Relaxed structures from a DFT study of a free-standing (100) film of 3 cation layers cut from body-centred tetragonal (P42/mnm) AlN; indexed on a 5.3 × 5.3 × 3.1 Å cell, bare

They can include metastable forms, forms that only their symmetry keeps from distorting, and reference structures, such as a clean host or a free molecule. Many lattices were held, and may come from another functional. Learned potentials proposed many of the starting structures, and made any amorphous part.

A film (6 Al and 6 N atoms), relaxed in r2SCAN+rVV10:
12
Lattice="3.0968 0 0 0 5.2741 0 0 0 19.6" pbc="T T F"
N 1.545 4.346 7.007
Al 1.545 0.818 7.171
N 3.093 1.703 7.51
Al 3.093 3.59 7.538
Al 3.093 1.731 9.481
N 3.093 3.577 9.541
N 1.545 0.94 10.059
Al 1.545 4.368 10.119
Al 1.545 0.953 12.062
N 1.545 4.34 12.09
Al 3.093 3.455 12.429
N 3.093 1.709 12.593
